Relaxed surfaces of RhSbS (Pca21)

Miller indices refer to the conventional cell with roughly a = 6.0 Å, b = 6.0 Å, c = 6.0 Å. A slab's termination, or an adsorbate's site, needn't be the most stable one. Unless it was free, the lattice is the bulk crystal's, which may come from another functional.

A (010) slab (8 Rh, 8 S and 8 Sb atoms), relaxed in r2SCAN+rVV10:
24
Lattice="6.0513 0 0 0 6.0562 0 0 0 24.887" pbc="T T F"
S 5.217 0.784 7.252
S 2.192 2.244 7.252
Rh 3.058 0.128 7.934
Rh 0.032 2.9 7.934
Sb 3.721 3.738 8.534
Sb 0.695 5.347 8.534
Sb 3.766 0.717 10.268
Sb 0.74 2.311 10.268
Rh 3.057 3.099 11.009
Rh 0.032 5.986 11.009
S 5.338 3.758 11.655
S 2.312 5.326 11.655
S 5.338 0.73 13.232
S 2.312 2.298 13.232
Rh 3.057 0.071 13.878
Rh 0.032 2.958 13.878
Sb 3.766 3.745 14.619
Sb 0.74 5.339 14.619
Sb 3.721 0.71 16.353
Sb 0.695 2.318 16.353
Rh 3.058 3.157 16.952
Rh 0.032 5.928 16.952
S 5.217 3.812 17.635
S 2.192 5.272 17.635

A (010) slab with CO added as an adsorbate (1 C, 1 O, 8 Rh, 8 S and 8 Sb atoms), relaxed in r2SCAN+rVV10 with the first 12 atoms held:
26
Lattice="6.0513 0 0 0 6.0562 0 0 0 24.887" pbc="T T F"
S 5.217 0.784 6.002
S 2.192 2.244 6.002
Rh 3.058 0.128 6.684
Rh 0.032 2.9 6.684
Sb 3.721 3.738 7.284
Sb 0.695 5.347 7.284
Sb 3.766 0.717 9.018
Sb 0.74 2.311 9.018
Rh 3.057 3.099 9.759
Rh 0.032 5.986 9.759
S 5.338 3.758 10.405
S 2.312 5.326 10.405
S 5.331 0.721 11.976
S 2.299 2.291 11.973
Rh 3.04 0.053 12.613
Rh 0.027 2.964 12.615
Sb 3.756 3.747 13.336
Sb 0.711 5.351 13.406
Sb 3.677 0.736 15.078
Sb 0.689 2.384 15.091
Rh 3.055 3.192 15.682
Rh 6.048 6.035 15.868
S 5.212 3.811 16.393
S 2.258 5.313 16.456
C 5.693 0.581 17.635
O 5.514 0.914 18.709

A (010) slab (8 Rh, 8 S and 8 Sb atoms), relaxed in HSE06+D4 with the first 12 atoms held:
24
Lattice="6.0513 0 0 0 6.0562 0 0 0 24.887" pbc="T T F"
S 5.217 0.784 6.002
S 2.192 2.244 6.002
Rh 3.058 0.128 6.684
Rh 0.032 2.9 6.684
Sb 3.721 3.738 7.284
Sb 0.695 5.347 7.284
Sb 3.766 0.717 9.018
Sb 0.74 2.311 9.018
Rh 3.057 3.099 9.759
Rh 0.032 5.986 9.759
S 5.338 3.758 10.405
S 2.312 5.326 10.405
S 5.346 0.731 11.946
S 2.32 2.297 11.946
Rh 3.064 0.07 12.564
Rh 0.039 2.958 12.564
Sb 3.776 3.748 13.297
Sb 0.75 5.336 13.297
Sb 3.729 0.714 14.999
Sb 0.704 2.314 14.999
Rh 3.06 3.152 15.607
Rh 0.035 5.933 15.607
S 5.226 3.81 16.238
S 2.2 5.275 16.238

A (010) slab with CO added as an adsorbate (1 C, 1 O, 8 Rh, 8 S and 8 Sb atoms), relaxed in HSE06+D4 with the first 12 atoms held:
26
Lattice="6.0513 0 0 0 6.0562 0 0 0 24.887" pbc="T T F"
S 5.217 0.784 6.002
S 2.192 2.244 6.002
Rh 3.058 0.128 6.684
Rh 0.032 2.9 6.684
Sb 3.721 3.738 7.284
Sb 0.695 5.347 7.284
Sb 3.766 0.717 9.018
Sb 0.74 2.311 9.018
Rh 3.057 3.099 9.759
Rh 0.032 5.986 9.759
S 5.338 3.758 10.405
S 2.312 5.326 10.405
S 5.339 0.722 11.936
S 2.308 2.292 11.94
Rh 3.051 0.058 12.551
Rh 0.035 2.96 12.552
Sb 3.77 3.753 13.266
Sb 0.723 5.346 13.327
Sb 3.691 0.744 14.979
Sb 0.696 2.377 14.994
Rh 3.056 3.191 15.59
Rh 0.005 6.031 15.751
S 5.216 3.822 16.25
S 2.258 5.317 16.316
C 5.684 0.571 17.516
O 5.481 0.898 18.579
